Relaxed structures from a DFT study of interstitial H in amorphous InGaZnO4 of low density (5.24 g/cm³)

They can include metastable forms and reference structures, such as a clean host or a free molecule. Learned potentials proposed many of the starting structures, and made any amorphous part.

A periodic cell (24 Ga, 1 H, 24 In, 96 O and 24 Zn atoms, charge -1), relaxed in HSE06:
169
Lattice="13.4297 0 0 0 13.4297 0 0 0 13.4297" pbc="T T T"
In 11.51 0.269 0.08
In 7.856 5.145 0.065
Zn 4.343 6.005 0.103
O 9.045 9.69 0.104
O 4.046 2.33 0.195
O 6.979 1.891 0.307
O 5.51 10.153 0.356
O 11.416 7.372 0.727
O 12.307 2.387 0.795
O 9.836 1.358 1.081
Ga 10.102 10.983 1.076
O 1.941 0.199 1.337
O 1.754 3.101 1.477
O 8.511 6.455 1.475
O 4.948 13.008 1.521
In 9.664 8.125 1.584
O 3.661 5.231 1.683
Ga 4.78 11.125 1.676
O 12.545 13.134 1.747
In 13.111 8.119 1.778
O 8.033 3.802 1.858
Ga 3.579 3.392 2.013
In 0.442 1.408 2.089
Ga 6.776 2.52 2.075
O 10.972 9.751 2.105
O 3.116 10.673 2.194
In 10.914 2.71 2.397
O 1.65 7.643 2.414
Zn 9.07 0.204 2.546
O 9.278 11.799 2.463
Zn 2.319 12.358 2.711
O 5.119 2.697 2.839
O 7.347 1.02 2.996
Zn 8.849 5.183 2.959
O 6.035 11.176 3.031
Zn 12.975 11.718 3.039
O 10.738 4.613 3.107
O 0.1 9.774 3.061
In 2.43 5.955 3.242
Zn 2.096 9.373 3.199
O 8.723 8.61 3.407
O 12.083 7.241 3.461
In 5.596 13.279 3.465
O 12.549 2.142 3.624
O 0.466 4.93 3.67
H 1.044 12.231 3.72
Zn 9.738 10.34 3.774
O 1.685 1.604 3.944
O 3.04 3.947 3.878
O 9.956 1.38 3.974
Ga 12.12 5.478 3.993
Ga 1.288 3.369 4.29
Ga 6.597 10.033 4.299
O 3.582 12.812 4.307
O 6.171 8.26 4.371
O 7.947 5.676 4.61
Ga 7.872 7.513 4.615
O 12.005 12.586 4.591
Ga 11.643 0.931 4.723
In 12.638 8.707 4.796
Zn 8.152 1.281 4.921
Zn 4.684 3.284 4.864
O 3.4 6.614 4.951
O 2.899 9.444 5.111
Ga 2.715 0.786 5.242
O 8.092 10.777 5.167
O 6.598 13.315 5.247
Zn 4.493 8.225 5.334
O 10.953 9.861 5.294
O 6.736 2.653 5.538
Zn 3.637 11.236 5.489
O 4.26 1.609 5.792
O 11.896 5.515 5.839
O 5.47 10.597 5.757
O 0.267 10.175 5.922
O 0.57 7.547 6.005
O 1.066 3.653 6.082
In 7.552 4.386 6.222
O 8.489 8.002 6.273
In 12.127 11.459 6.307
Ga 6.837 11.736 6.318
Ga 1.613 9.053 6.437
O 11.783 1.438 6.516
Ga 5.905 1.135 6.578
O 4.776 4.456 6.576
Ga 3.628 5.894 6.609
O 1.565 0.694 6.665
In 0.356 5.551 6.731
O 8.497 0.777 6.796
In 9.396 9.866 6.774
O 9.396 3.751 6.931
Zn 9.959 1.952 7.227
O 4.652 7.411 7.218
In 0.187 2.243 7.266
Zn 10.966 4.694 7.348
O 10.358 11.65 7.391
O 3.078 11.699 7.366
O 5.883 12.835 7.543
O 7.189 5.687 7.802
O 2.195 5.775 7.755
O 7.809 10.968 7.843
In 8.892 6.962 7.998
O 12.719 4.057 8.125
O 13.042 12.028 8.061
O 2.149 8.928 8.177
O 5.791 1.903 8.294
Zn 4.899 3.583 8.265
Ga 6.008 6.999 8.334
O 10.204 8.595 8.301
Ga 4.638 11.738 8.284
In 1.498 12.761 8.252
In 8.891 12.816 8.26
Zn 12.007 0.069 8.545
Zn 1.419 7.259 8.847
O 10.342 0.831 8.95
O 5.246 10.114 8.89
O 0.205 1.152 9.034
O 13.068 6.652 9.048
O 10.217 5.78 9.086
O 7.428 8.032 9.106
In 3.752 8.805 9.5
In 11.375 7.669 9.631
Ga 5.868 0.71 9.692
In 7.21 10.064 9.663
O 4.544 12.775 9.822
O 7.517 13.284 9.802
O 4.493 4.126 9.982
O 5.148 7.085 9.989
In 12.677 4.811 10.055
O 1.733 12.59 10.337
Zn 3.663 5.775 10.487
O 2.473 7.353 10.48
Zn 10.58 1.675 10.632
O 8.809 11.079 10.706
O 11.022 3.596 10.753
Zn 0.631 0.783 10.902
Zn 6.972 7.257 10.987
Ga 9.854 5.062 11.098
Ga 3.325 12.074 11.058
O 3.603 10.195 11.224
O 5.681 1.542 11.325
O 11.426 8.88 11.33
O 11.453 6.178 11.36
Ga 8.319 12.777 11.387
O 8.407 6.131 11.57
O 6.503 9.141 11.555
O 12.195 1.06 11.7
O 0.161 4.218 11.784
Zn 10.202 10.262 11.809
O 9.261 0.873 11.861
In 4.927 3.406 11.913
O 1.72 1.708 12.174
O 3.236 4.876 12.227
Zn 12.254 2.987 12.405
Zn 2.045 7.746 12.353
Ga 4.771 9.285 12.381
Ga 12.046 7.549 12.486
O 9.141 3.776 12.568
O 3.796 12.94 12.578
O 7.155 12.316 12.696
In 1.762 3.663 12.918
O 5.917 5.004 12.864
O 3.886 7.792 12.913
O 10.68 11.838 13
In 5.708 0.33 13.117
O 0.34 7.875 13.076
Zn 7.312 10.378 13.078
Ga 8.723 2.085 13.173
Ga 2.835 0.876 13.375

A periodic cell (24 Ga, 24 In, 96 O and 24 Zn atoms), relaxed in r2SCAN:
168
Lattice="13.4297 0 0 0 13.4297 0 0 0 13.4297" pbc="T T T"
In 11.423 0.278 0.027
In 7.89 5.168 0.061
Zn 4.349 5.967 0.104
O 9.049 9.655 0.137
O 4.039 2.241 0.212
O 6.942 1.93 0.287
O 5.545 10.14 0.38
O 11.461 7.517 0.727
O 12.237 2.342 0.763
O 9.76 1.338 1.076
Ga 9.965 11.056 1.058
O 1.784 0.096 1.201
O 1.714 2.991 1.452
O 8.556 6.47 1.479
O 3.555 5.157 1.616
In 9.724 8.151 1.615
O 4.791 13.012 1.647
Ga 4.847 11.079 1.734
O 12.433 13.057 1.712
In 13.236 8.073 1.755
O 8.12 3.777 1.858
In 0.348 1.333 2.043
Ga 3.543 3.324 1.988
Ga 6.791 2.557 2.064
O 11.038 10.024 2.149
O 3.133 10.635 2.158
In 10.834 2.706 2.377
O 1.733 7.631 2.438
Zn 2.662 12.475 2.441
Zn 8.954 0.198 2.505
O 9.087 11.79 2.461
O 5.13 2.738 2.809
Zn 12.473 11.428 2.782
O 7.285 1.045 3.002
Zn 8.864 5.203 2.96
O 0.156 9.791 3.024
O 10.736 4.62 3.09
O 6.034 11.235 3.103
In 2.42 5.881 3.249
Zn 2.147 9.371 3.218
O 12.1 7.244 3.409
O 8.822 8.604 3.418
O 12.529 2.152 3.593
O 0.449 4.89 3.615
In 5.499 13.394 3.612
Zn 9.675 10.397 3.803
O 1.633 1.474 3.9
O 2.995 3.829 3.851
O 9.956 1.303 3.958
Ga 12.122 5.475 3.968
Ga 1.212 3.27 4.214
O 6.205 8.241 4.332
Ga 6.574 10.027 4.314
O 3.348 12.637 4.272
O 12.176 12.553 4.472
O 7.949 5.677 4.593
Ga 7.915 7.515 4.606
Ga 11.671 0.873 4.665
Zn 4.707 3.21 4.812
In 12.676 8.685 4.776
Zn 8.207 1.259 4.906
O 3.46 6.513 4.923
O 2.947 9.352 5.099
Ga 2.71 0.72 5.207
O 8.111 10.702 5.174
O 6.755 13.22 5.241
Zn 4.532 8.13 5.307
O 10.993 9.877 5.259
O 4.474 1.322 5.407
O 6.768 2.628 5.495
Zn 3.623 11.15 5.507
O 11.891 5.534 5.815
O 5.47 10.554 5.79
O 0.337 10.148 5.884
O 1.023 3.597 6.008
O 0.615 7.499 5.954
In 7.56 4.372 6.199
In 12.186 11.459 6.235
O 8.528 7.996 6.265
Ga 6.866 11.668 6.341
Ga 1.652 8.996 6.431
O 11.776 1.351 6.475
O 4.763 4.325 6.531
Ga 6.095 1.082 6.583
Ga 3.651 5.802 6.592
O 1.689 0.746 6.714
In 0.369 5.51 6.697
In 9.454 9.866 6.778
O 8.359 0.878 6.889
O 9.425 3.737 6.878
Zn 9.965 1.944 7.203
O 4.674 7.324 7.188
In 0.178 2.212 7.252
Zn 10.974 4.693 7.322
O 10.365 11.745 7.279
O 3.072 11.647 7.362
O 5.91 12.785 7.543
O 2.214 5.691 7.738
O 7.2 5.65 7.804
O 7.859 10.939 7.856
In 8.912 6.945 7.99
O 13.066 11.996 8.016
O 12.715 4.028 8.093
O 2.17 8.867 8.173
O 5.721 1.838 8.264
Zn 4.947 3.57 8.267
Ga 6.022 6.971 8.338
O 10.222 8.608 8.312
Ga 4.639 11.702 8.273
In 1.52 12.754 8.267
In 8.869 12.827 8.266
Zn 11.979 0.01 8.474
Zn 1.46 7.184 8.829
O 10.346 0.833 8.911
O 5.259 10.078 8.873
O 0.177 1.102 9.009
O 13.09 6.625 9.004
O 10.241 5.759 9.081
O 7.443 8.011 9.101
In 3.764 8.78 9.521
In 11.41 7.666 9.624
Ga 5.845 0.669 9.697
In 7.214 10.047 9.673
O 4.524 12.734 9.818
O 7.498 13.24 9.836
O 4.604 4.132 9.98
In 12.688 4.796 10.032
O 5.168 7.073 9.999
O 1.719 12.569 10.361
Zn 3.704 5.74 10.472
O 2.491 7.289 10.473
Zn 10.582 1.674 10.591
O 11.031 3.587 10.73
O 8.781 11.046 10.763
Zn 0.595 0.759 10.879
Zn 6.98 7.248 10.987
Ga 9.86 5.06 11.072
Ga 3.318 12.04 11.071
O 3.605 10.163 11.246
O 5.654 1.491 11.333
O 11.472 8.904 11.324
O 11.461 6.187 11.357
Ga 8.316 12.764 11.439
O 8.423 6.147 11.565
O 6.51 9.125 11.572
O 12.183 1.051 11.661
O 9.263 0.89 11.84
O 0.13 4.242 11.807
Zn 10.202 10.225 11.809
In 4.957 3.371 11.927
O 1.703 1.731 12.103
O 3.265 4.829 12.2
Zn 2.089 7.667 12.342
Zn 12.232 2.979 12.382
Ga 4.78 9.267 12.41
O 9.158 3.781 12.548
Ga 12.079 7.556 12.468
O 3.772 12.898 12.61
O 7.151 12.334 12.776
In 1.743 3.677 12.919
O 5.929 4.967 12.919
O 3.914 7.753 12.923
O 10.51 11.881 12.948
Ga 8.692 2.099 13.143
O 0.391 7.784 13.063
Zn 7.327 10.37 13.055
In 5.652 0.335 13.191
Ga 2.764 0.863 13.308

A periodic cell (24 Ga, 1 H, 24 In, 96 O and 24 Zn atoms, charge +1), relaxed in r2SCAN:
169
Lattice="13.4297 0 0 0 13.4297 0 0 0 13.4297" pbc="T T T"
In 7.802 5.193 0.03
O 4.152 2.095 0.084
Zn 4.285 5.966 0.099
O 8.89 9.747 0.238
O 5.41 10.093 0.245
O 7 1.829 0.354
O 12.488 2.53 0.777
O 11.398 7.884 0.84
O 9.949 1.598 0.944
Ga 9.605 11.239 1.148
O 1.912 0.064 1.25
O 1.844 3.014 1.437
O 8.54 6.452 1.458
In 9.517 8.201 1.584
H 0.83 10.624 1.649
O 3.486 5.322 1.699
Ga 4.77 10.938 1.663
O 5.032 12.845 1.658
O 12.396 13.28 1.721
O 8.034 3.859 1.765
In 13.229 8.142 1.849
In 0.492 1.366 2.018
Ga 6.736 2.626 2.047
Ga 3.514 3.505 2.132
O 3.072 10.723 2.2
O 8.543 12.269 2.191
In 11.1 2.845 2.331
O 0.241 10.238 2.317
Zn 9.263 0.555 2.436
O 10.709 10.451 2.405
Zn 2.924 12.681 2.595
O 1.632 7.777 2.702
Zn 12.284 11.651 2.748
O 5.127 2.951 2.821
Zn 8.83 5.158 2.934
O 6.171 10.723 2.861
O 7.511 1.268 3.035
In 6.617 12.789 3.04
O 10.76 4.713 3.079
Zn 2.232 9.466 3.341
In 2.384 5.982 3.383
O 12.126 7.367 3.513
O 8.715 8.504 3.466
O 12.717 2.261 3.647
O 0.422 4.962 3.697
O 1.731 1.523 3.862
O 10.138 1.492 3.898
O 2.925 3.934 3.938
Ga 12.116 5.557 3.967
Zn 9.671 10.165 3.989
Ga 1.132 3.262 4.232
Ga 6.621 9.776 4.318
O 6.185 8.022 4.495
O 3.108 12.584 4.454
O 12.134 12.587 4.484
O 8.006 5.537 4.643
Ga 11.768 0.955 4.666
Ga 7.91 7.349 4.702
Zn 4.655 3.234 4.847
Zn 8.184 1.339 4.901
O 3.371 6.585 5.09
O 8.11 10.663 5.107
O 6.661 13.167 5.083
O 2.951 9.38 5.176
Ga 2.643 0.723 5.265
In 12.32 8.148 5.427
O 10.93 9.692 5.436
O 6.691 2.58 5.522
Zn 4.515 8.157 5.474
O 0.195 9.891 5.622
Zn 3.678 11.186 5.561
O 4.206 1.552 5.741
O 5.494 10.46 5.694
O 11.851 5.833 5.858
O 0.953 3.543 6.037
In 12.206 11.348 6.151
Ga 6.828 11.659 6.231
In 7.488 4.296 6.276
O 0.642 7.39 6.256
O 8.571 7.947 6.297
Ga 5.845 1.038 6.445
Ga 1.606 9.008 6.412
O 11.801 1.368 6.469
O 4.839 4.41 6.571
O 1.539 0.689 6.721
O 8.567 0.802 6.692
Ga 3.639 5.806 6.714
In 0.399 5.392 6.794
O 9.426 3.757 6.906
In 9.409 9.845 6.914
Zn 10.026 1.964 7.18
In 0.143 2.167 7.329
Zn 10.94 4.763 7.339
O 10.423 11.694 7.319
O 4.604 7.376 7.362
O 3.076 11.614 7.416
O 5.858 12.769 7.405
O 7.207 5.645 7.838
O 7.821 10.961 7.801
O 2.226 5.614 7.877
O 13.096 11.869 7.924
In 8.921 6.901 8.037
O 12.655 4.049 8.093
O 5.802 1.81 8.205
Zn 4.928 3.488 8.25
O 2.083 8.919 8.165
In 8.88 12.843 8.169
O 10.338 8.501 8.257
Ga 4.653 11.717 8.292
In 1.5 12.71 8.269
Ga 6.034 6.945 8.402
Zn 11.936 13.274 8.406
Zn 1.388 7.217 8.803
O 5.273 10.072 8.82
O 10.366 0.801 8.883
O 0.077 1.004 9.036
O 13.036 6.652 9.114
O 7.465 8.03 9.094
O 10.229 5.737 9.181
In 3.755 8.741 9.396
Ga 5.901 0.697 9.662
In 7.195 10.071 9.662
O 7.518 13.195 9.741
In 11.359 7.673 9.771
O 4.584 12.75 9.822
O 4.521 4.082 9.946
In 12.63 4.824 10.062
O 5.173 7.041 10.051
Zn 3.645 5.705 10.432
O 2.47 7.28 10.427
O 1.739 12.572 10.35
Zn 10.596 1.662 10.549
O 11.03 3.581 10.784
O 8.787 11.02 10.771
Zn 0.594 0.736 10.875
Zn 6.961 7.262 11.004
Ga 3.339 12.013 11.033
Ga 9.811 5.055 11.115
O 3.566 10.133 11.119
O 5.8 1.53 11.283
O 11.425 8.934 11.434
Ga 8.301 12.767 11.372
O 11.4 6.201 11.499
O 6.46 9.127 11.516
O 8.42 6.231 11.603
O 12.179 1.063 11.66
O 9.262 0.873 11.814
O 0.16 4.239 11.756
In 4.928 3.35 11.884
Zn 10.172 10.274 11.928
O 1.648 1.687 12.152
O 3.235 4.813 12.203
Zn 1.992 7.578 12.278
Ga 4.683 9.197 12.287
Zn 12.255 2.988 12.366
O 9.009 3.807 12.426
Ga 12.021 7.582 12.591
O 3.778 12.827 12.597
O 7.098 12.324 12.665
In 1.722 3.652 12.906
O 5.852 4.96 12.907
O 3.804 7.737 12.905
Zn 7.185 10.385 12.961
In 5.636 0.351 13.123
Ga 8.673 2.126 13.079
O 10.445 11.897 13.079
O 0.351 7.67 13.169
Ga 2.79 0.819 13.276
In 11.418 0.295 13.404

A periodic cell (24 Ga, 1 H, 24 In, 96 O and 24 Zn atoms, charge +1), relaxed in HSE06:
169
Lattice="13.4297 0 0 0 13.4297 0 0 0 13.4297" pbc="T T T"
O 4.18 2.063 0.034
In 7.771 5.167 0.007
Zn 4.269 5.96 0.102
O 8.887 9.757 0.259
O 5.434 10.061 0.261
O 7.018 1.79 0.373
O 12.524 2.571 0.794
O 9.982 1.618 0.927
O 11.376 7.895 0.85
Ga 9.611 11.239 1.167
O 1.936 0.087 1.26
O 1.881 3.015 1.41
O 8.516 6.435 1.411
In 9.474 8.174 1.543
H 0.825 10.618 1.618
O 7.986 3.866 1.748
O 3.493 5.35 1.729
Ga 4.807 10.926 1.67
O 5.057 12.827 1.663
O 12.43 13.306 1.705
In 13.219 8.158 1.835
In 0.518 1.386 2.012
Ga 6.717 2.617 2.044
O 8.53 12.316 2.132
Ga 3.504 3.541 2.161
O 3.108 10.71 2.201
In 11.137 2.843 2.334
O 0.23 10.242 2.279
Zn 9.25 0.598 2.417
O 10.71 10.508 2.444
Zn 2.948 12.664 2.587
O 1.607 7.782 2.704
Zn 12.299 11.681 2.743
O 5.113 2.959 2.815
Zn 8.821 5.15 2.902
O 6.197 10.718 2.877
O 7.502 1.279 3.049
In 6.641 12.786 3.033
O 10.762 4.705 3.064
Zn 2.254 9.456 3.33
In 2.356 5.991 3.378
O 12.153 7.36 3.503
O 8.778 8.446 3.459
O 12.733 2.26 3.647
O 0.415 4.959 3.69
O 1.728 1.538 3.869
O 10.165 1.493 3.88
O 2.905 3.949 3.946
Ga 12.109 5.553 3.961
Zn 9.705 10.096 4.015
Ga 1.122 3.267 4.245
Ga 6.62 9.781 4.345
O 6.23 8.024 4.532
O 3.056 12.569 4.457
O 12.163 12.595 4.498
O 8.025 5.531 4.635
Ga 11.783 0.959 4.665
Ga 7.954 7.343 4.722
Zn 8.175 1.328 4.91
Zn 4.642 3.24 4.86
O 3.337 6.579 5.08
O 8.128 10.627 5.122
O 6.688 13.156 5.076
O 2.964 9.369 5.177
Ga 2.637 0.72 5.26
In 12.369 8.157 5.383
Zn 4.519 8.119 5.456
O 10.962 9.666 5.484
O 6.705 2.587 5.561
O 0.216 9.894 5.613
Zn 3.676 11.187 5.565
O 4.224 1.523 5.694
O 5.502 10.482 5.697
O 11.866 5.831 5.847
O 0.93 3.554 6.043
In 12.223 11.345 6.147
Ga 6.849 11.66 6.231
In 7.557 4.287 6.266
O 0.626 7.406 6.303
O 8.673 7.917 6.299
Ga 5.838 1.033 6.444
Ga 1.621 9.011 6.416
O 11.832 1.38 6.465
O 4.756 4.387 6.581
O 8.615 0.778 6.681
Ga 3.594 5.799 6.705
O 1.581 0.73 6.752
In 0.384 5.396 6.795
O 9.459 3.746 6.915
In 9.43 9.844 6.94
Zn 10.054 1.95 7.185
In 0.155 2.178 7.342
O 4.587 7.346 7.334
O 10.445 11.684 7.325
Zn 10.951 4.784 7.353
O 3.089 11.631 7.422
O 5.866 12.766 7.391
O 7.199 5.642 7.8
O 7.836 10.964 7.806
O 2.189 5.63 7.876
O 13.126 11.882 7.897
O 12.67 4.07 8.115
In 8.883 6.923 8.082
O 5.769 1.796 8.2
Zn 4.871 3.459 8.247
O 2.101 8.927 8.166
In 8.905 12.839 8.163
Ga 4.668 11.719 8.291
In 1.517 12.721 8.261
Ga 5.992 6.903 8.382
O 10.173 8.588 8.447
Zn 11.958 13.272 8.408
Zn 1.364 7.238 8.806
O 5.265 10.074 8.837
O 10.382 0.787 8.893
O 0.084 1.01 9.034
O 7.388 8.01 9.076
O 10.225 5.759 9.161
O 13.011 6.684 9.163
In 3.748 8.746 9.415
In 7.197 10.044 9.647
Ga 5.908 0.7 9.659
O 7.538 13.222 9.714
In 11.338 7.69 9.791
O 4.6 12.746 9.822
O 4.462 4.057 9.945
O 5.133 7.016 10.027
In 12.612 4.845 10.075
O 1.754 12.574 10.333
Zn 3.608 5.697 10.442
O 2.451 7.297 10.429
Zn 10.586 1.66 10.559
O 11.016 3.595 10.782
O 8.751 11.014 10.787
Zn 0.598 0.733 10.873
Zn 6.918 7.245 10.989
Ga 3.348 12.012 11.027
Ga 9.797 5.054 11.12
O 3.571 10.131 11.13
O 5.825 1.541 11.272
O 11.428 8.944 11.447
Ga 8.27 12.774 11.352
O 11.365 6.215 11.511
O 6.446 9.114 11.505
O 8.38 6.197 11.572
O 12.172 1.07 11.68
O 0.151 4.236 11.746
O 9.253 0.857 11.818
In 4.911 3.342 11.863
Zn 10.181 10.301 11.919
O 1.649 1.682 12.153
O 3.217 4.803 12.216
Zn 1.976 7.613 12.278
Ga 4.683 9.197 12.302
Zn 12.248 2.993 12.375
O 8.991 3.795 12.422
Ga 12 7.593 12.602
O 7.062 12.322 12.626
O 3.779 12.824 12.589
In 1.708 3.641 12.889
O 5.831 4.952 12.88
O 3.793 7.741 12.905
Zn 7.19 10.387 12.933
In 5.634 0.356 13.107
Ga 8.674 2.115 13.08
O 10.477 11.885 13.106
O 0.328 7.684 13.176
Ga 2.798 0.817 13.269
In 11.425 0.28 13.408

A periodic cell (24 Ga, 1 H, 24 In, 96 O and 24 Zn atoms, charge +1), relaxed in r2SCAN:
169
Lattice="13.4297 0 0 0 13.4297 0 0 0 13.4297" pbc="T T T"
In 11.462 0.269 0.025
In 7.811 5.212 0.001
Zn 4.224 5.936 0.01
O 4.256 2.205 0.19
O 8.889 9.756 0.218
O 5.427 10.121 0.243
O 7.033 1.794 0.381
O 12.492 2.405 0.843
O 11.384 7.891 0.797
H 1.64 12.503 0.872
O 9.971 1.561 0.977
Ga 9.603 11.243 1.136
O 1.953 2.539 1.296
O 3.075 5.048 1.34
O 1.952 13.335 1.255
O 8.514 6.482 1.435
In 9.529 8.22 1.586
O 8.098 3.842 1.723
Ga 4.779 10.872 1.704
O 5 12.832 1.726
O 12.572 13.049 1.664
In 13.246 8.08 1.786
Ga 3.555 3.326 2
In 0.418 1.245 2.141
Ga 6.787 2.633 2.051
O 3.062 10.738 2.209
O 8.533 12.264 2.189
In 11.077 2.845 2.366
O 10.688 10.444 2.383
Zn 9.251 0.544 2.471
O 1.73 7.707 2.508
Zn 3.138 12.666 2.709
O 5.191 3.063 2.805
Zn 8.843 5.181 2.896
O 6.178 10.7 2.89
Zn 12.375 11.49 2.857
O 10.752 4.716 3.047
O 0.035 9.833 3.01
O 7.502 1.261 3.06
In 6.635 12.764 3.07
In 2.302 5.881 3.234
Zn 2.062 9.49 3.281
O 12.12 7.272 3.439
O 8.754 8.507 3.475
O 0.387 4.872 3.573
O 12.691 2.235 3.692
O 2.902 3.847 3.765
O 1.702 1.458 3.882
O 10.122 1.488 3.932
Ga 12.101 5.521 4.013
Zn 9.671 10.201 3.993
Ga 1.123 3.237 4.242
Ga 6.608 9.772 4.375
O 6.21 8.008 4.5
O 12.138 12.623 4.522
O 8.013 5.532 4.61
O 3.09 12.556 4.553
Ga 11.736 0.97 4.749
Ga 7.952 7.348 4.697
Zn 4.639 3.252 4.795
In 12.683 8.695 4.817
Zn 8.184 1.324 4.936
O 3.349 6.464 4.926
O 2.927 9.33 5.124
O 8.109 10.66 5.123
O 6.666 13.165 5.106
Ga 2.629 0.709 5.321
Zn 4.448 8.059 5.308
O 11.017 9.825 5.394
O 6.702 2.57 5.54
Zn 3.641 11.109 5.62
O 4.21 1.555 5.68
O 5.491 10.482 5.721
O 11.87 5.514 5.852
O 0.351 10.195 5.854
O 1.018 3.618 6.028
O 0.571 7.518 6.03
In 7.525 4.293 6.247
O 8.658 7.925 6.281
In 12.197 11.486 6.279
Ga 6.829 11.666 6.269
Ga 5.823 1.04 6.442
O 11.824 1.425 6.537
O 4.753 4.383 6.497
Ga 1.628 9.024 6.452
Ga 3.574 5.791 6.613
O 8.615 0.753 6.702
In 0.344 5.516 6.74
O 1.548 0.739 6.782
In 9.456 9.831 6.886
O 9.396 3.735 6.982
Zn 10.014 1.957 7.235
O 4.56 7.338 7.218
In 0.188 2.274 7.357
Zn 10.96 4.687 7.388
O 10.401 11.666 7.373
O 5.837 12.785 7.424
O 3.056 11.62 7.472
O 2.167 5.705 7.803
O 7.151 5.652 7.778
O 7.824 10.959 7.802
In 8.868 6.9 8.059
O 13.05 11.989 8.084
O 5.774 1.817 8.198
Zn 4.943 3.512 8.178
O 12.728 4.098 8.174
O 2.094 8.914 8.197
In 8.899 12.827 8.216
Ga 5.951 6.95 8.308
Ga 4.643 11.744 8.331
In 1.499 12.746 8.319
O 10.071 8.622 8.495
Zn 11.989 0.015 8.566
Zn 1.373 7.243 8.841
O 5.257 10.099 8.855
O 10.346 0.838 8.952
O 7.358 8.012 9.042
O 0.135 1.143 9.091
O 13.022 6.693 9.121
O 10.21 5.735 9.155
In 3.735 8.804 9.457
In 7.214 10.044 9.634
Ga 5.896 0.727 9.668
In 11.336 7.709 9.735
O 7.519 13.246 9.756
O 4.616 4.153 9.871
O 4.585 12.778 9.865
O 5.105 7.076 9.976
In 12.673 4.866 10.136
Zn 3.631 5.726 10.338
O 1.74 12.637 10.408
O 2.453 7.311 10.45
Zn 10.591 1.709 10.618
O 11.072 3.606 10.822
O 8.739 11.038 10.8
Zn 0.654 0.836 10.911
Zn 6.912 7.246 10.935
Ga 9.808 5.063 11.077
Ga 3.342 12.098 11.101
O 3.555 10.2 11.191
O 5.755 1.556 11.298
O 11.439 8.982 11.402
Ga 8.28 12.796 11.39
O 8.372 6.206 11.542
O 11.366 6.245 11.458
O 6.442 9.108 11.505
O 12.21 1.078 11.707
O 9.256 0.888 11.837
In 4.945 3.403 11.819
Zn 10.169 10.295 11.904
O 0.107 4.386 11.954
O 1.703 1.879 12.112
O 3.248 4.794 12.056
Zn 1.988 7.632 12.29
Ga 4.688 9.21 12.306
Zn 12.327 2.969 12.425
O 9.004 3.806 12.408
Ga 11.996 7.621 12.548
O 3.702 13.009 12.647
O 7.056 12.34 12.664
O 5.836 4.969 12.941
O 3.801 7.749 12.93
Zn 7.2 10.391 12.918
In 1.738 3.844 13.043
In 5.627 0.374 13.148
Ga 8.699 2.137 13.114
O 0.329 7.695 13.119
O 10.429 11.924 13.069
Ga 2.776 1.083 13.336
